Relaxed surfaces of Na2Sn2Se3 (C2/c)

Miller indices refer to the conventional cell with roughly a = 11.3 Å, b = 9.9 Å, c = 7.4 Å, beta = 114.0°. A slab's termination, or an adsorbate's site, needn't be the most stable one. Unless it was free, the lattice is the bulk crystal's, which may come from another functional.

A (20-1) slab (8 Na, 12 Se and 8 Sn atoms), relaxed in r2SCAN+rVV10 with the first 14 atoms held:
28
Lattice="8.8177 0 0 -3.3637 8.1509 0 0 0 24.3659" pbc="T T F"
Se 5.981 1.225 10.092
Sn -0.18 1.301 10.1
Na 5.854 4.112 10.247
Se 5.608 6.905 10.842
Na 2.934 6.066 11.437
Se 0.216 5.082 11.592
Sn -0.727 7.567 11.584
Sn 5.383 1.118 12.782
Se 4.44 3.603 12.774
Na 1.722 2.619 12.929
Se 7.865 1.78 13.524
Na -1.198 4.572 14.119
Sn 4.837 7.384 14.266
Se -1.325 7.46 14.274
Se 0.004 0.743 7.465
Na 2.914 7.38 7.896
Sn -2.498 6.469 8.005
Se 0.045 7.109 8.148
Na 3.026 1.791 8.534
Se 3.097 4.635 8.815
Sn 0.496 4.53 8.923
Sn 4.16 4.155 15.443
Se 1.559 4.05 15.551
Na 1.63 6.894 15.832
Se 4.611 1.575 16.217
Sn 7.154 2.216 16.361
Na 1.742 1.304 16.47
Se 4.652 7.942 16.9

A (010) slab (12 Na, 18 Se and 12 Sn atoms), relaxed in r2SCAN+rVV10 with the first 14 atoms held:
42
Lattice="7.4747 0 0 -2.7329 10.5181 0 0 0 28.1664" pbc="T T F"
Na 2.153 4.413 12.314
Na -1.148 6.105 12.314
Se 1.869 0 13.133
Sn 4.958 1.733 13.102
Sn 3.521 8.785 13.102
Se -0.281 3.292 13.523
Se 1.286 7.226 13.523
Se 3.456 3.292 14.643
Se 5.023 7.226 14.643
Se 5.606 0 15.033
Sn 1.221 1.733 15.064
Sn -0.216 8.785 15.064
Na 5.89 4.413 15.853
Na 2.589 6.105 15.853
Na 4.054 0.756 8.068
Sn 1.406 3.515 8.126
Se 4.24 5.259 8.086
Sn -0.402 7.003 8.126
Na 4.425 9.763 8.068
Se 6.517 1.957 8.633
Se 1.962 8.561 8.633
Se 0.502 5.259 9.915
Se 2.705 2.161 10.047
Se -1.7 8.357 10.047
Sn 5.061 3.681 10.084
Sn 3.418 6.837 10.084
Na 0.218 1.141 11.141
Na 0.787 9.377 11.141
Na 3.955 1.141 17.026
Na 4.524 9.377 17.026
Se 6.442 2.161 18.12
Sn 1.324 3.681 18.082
Sn -0.32 6.837 18.082
Se 2.037 8.357 18.12
Se 4.24 5.259 18.252
Se 2.78 1.957 19.534
Se -1.775 8.561 19.534
Sn 5.144 3.515 20.04
Sn 3.335 7.003 20.04
Na 0.317 0.756 20.098
Se 0.502 5.259 20.08
Na 0.687 9.763 20.098

A (110) slab (8 Na, 12 Se and 8 Sn atoms), relaxed in r2SCAN+rVV10 with the first 10 atoms held:
28
Lattice="7.4747 0 0 2.3709 7.1905 0 0 0 27.7313" pbc="T T F"
Na 7.257 0.588 11.995
Se 7.193 6.134 12.115
Sn 8.695 3.943 12.178
Se 3.456 5.37 12.934
Na 3.955 1.825 13.148
Na 5.89 5.365 14.583
Se 6.39 1.82 14.797
Se 2.652 1.057 15.616
Sn 1.15 3.248 15.553
Na 2.589 6.602 15.737
Se 3.856 0.873 7.741
Na 4.1 5.632 7.677
Sn 5.939 2.532 8.32
Se 7.63 0.539 8.717
Na 7.714 6.126 9.202
Se 2.058 4.002 9.543
Sn 2.452 1.396 9.914
Sn 4.889 5.25 10.758
Se 5.612 2.713 10.963
Se 4.233 4.478 16.768
Sn 4.956 1.941 16.973
Sn 7.394 5.794 17.817
Se 7.788 3.189 18.188
Na 2.132 1.064 18.529
Se 2.215 6.651 19.014
Sn 3.907 4.659 19.411
Se 5.989 6.317 19.99
Na 5.746 1.558 20.054

A (11-1) slab (8 Na, 12 Se and 8 Sn atoms), relaxed in r2SCAN+rVV10 with the first 12 atoms held:
28
Lattice="7.5713 0 0 -1.1212 8.7462 0 0 0 25.0252" pbc="T T F"
Na 1.851 6.336 10.311
Se 3.195 3.811 10.493
Na 7.081 1.311 11.121
Sn 3.445 1.341 11.486
Se 5.061 7.066 11.733
Sn 5.446 4.438 11.793
Sn 1.004 4.309 13.232
Se 1.389 1.68 13.292
Sn 3.006 7.406 13.54
Na -0.631 7.435 13.904
Se 3.255 4.935 14.532
Na 4.599 2.411 14.714
Sn 3.335 0.06 7.501
Se 3.007 6.335 7.636
Na 1.556 3.852 7.864
Sn 4.825 3.521 8.145
Se 5.555 1.052 8.707
Na 5.543 7.154 8.809
Se 6.885 4.613 9.464
Se 1.813 0.145 9.815
Se 4.637 8.601 15.21
Se -0.435 4.134 15.561
Na 0.907 1.593 16.216
Se 0.896 7.694 16.319
Sn 1.625 5.226 16.88
Na 4.894 4.894 17.161
Se 3.443 2.411 17.39
Sn 3.115 8.686 17.524

A (22-1) slab (12 Na, 18 Se and 12 Sn atoms), relaxed in r2SCAN+rVV10 with the first 18 atoms held:
42
Lattice="7.5713 0 0 -3.4619 14.069 0 0 0 27.2836" pbc="T T F"
Sn 3.006 7.167 11.512
Na 7.081 0.617 11.833
Na -0.631 7.345 11.832
Sn 3.445 0.795 12.152
Sn 1.004 4.22 12.514
Se 4.616 8.952 12.644
Na -0.49 10.964 12.635
Se 3.255 5.328 13.438
Se 2.721 12.217 13.627
Se 1.389 1.852 13.656
Se 0.854 8.741 13.846
Na 4.599 3.105 14.648
Se -0.507 5.117 14.64
Sn 3.106 9.849 14.77
Sn 0.665 13.274 15.132
Na 4.74 6.724 15.452
Na -2.972 13.452 15.451
Sn 1.104 6.902 15.771
Sn 4.857 1.557 8.276
Na 0.854 0.227 8.794
Sn -0.101 11.851 9.006
Na 0.383 5.34 9.235
Se -0.547 2.663 9.357
Se 2.103 13.37 9.524
Se 5.164 6.078 10.008
Se 3.113 2.631 10.157
Se 0.689 9.735 10.191
Na 3.15 10.97 11.001
Se -1.617 13.018 11.136
Sn 5.317 3.827 11.318
Sn -1.208 10.242 15.966
Se 5.726 1.051 16.148
Na 0.959 3.099 16.283
Se 3.421 4.334 17.092
Se 0.996 11.438 17.127
Se -1.054 7.991 17.276
Se 2.006 0.699 17.759
Se 4.657 11.406 17.926
Na 3.726 8.729 18.048
Sn 4.211 2.218 18.277
Na 3.255 13.842 18.489
Sn -0.748 12.512 19.008
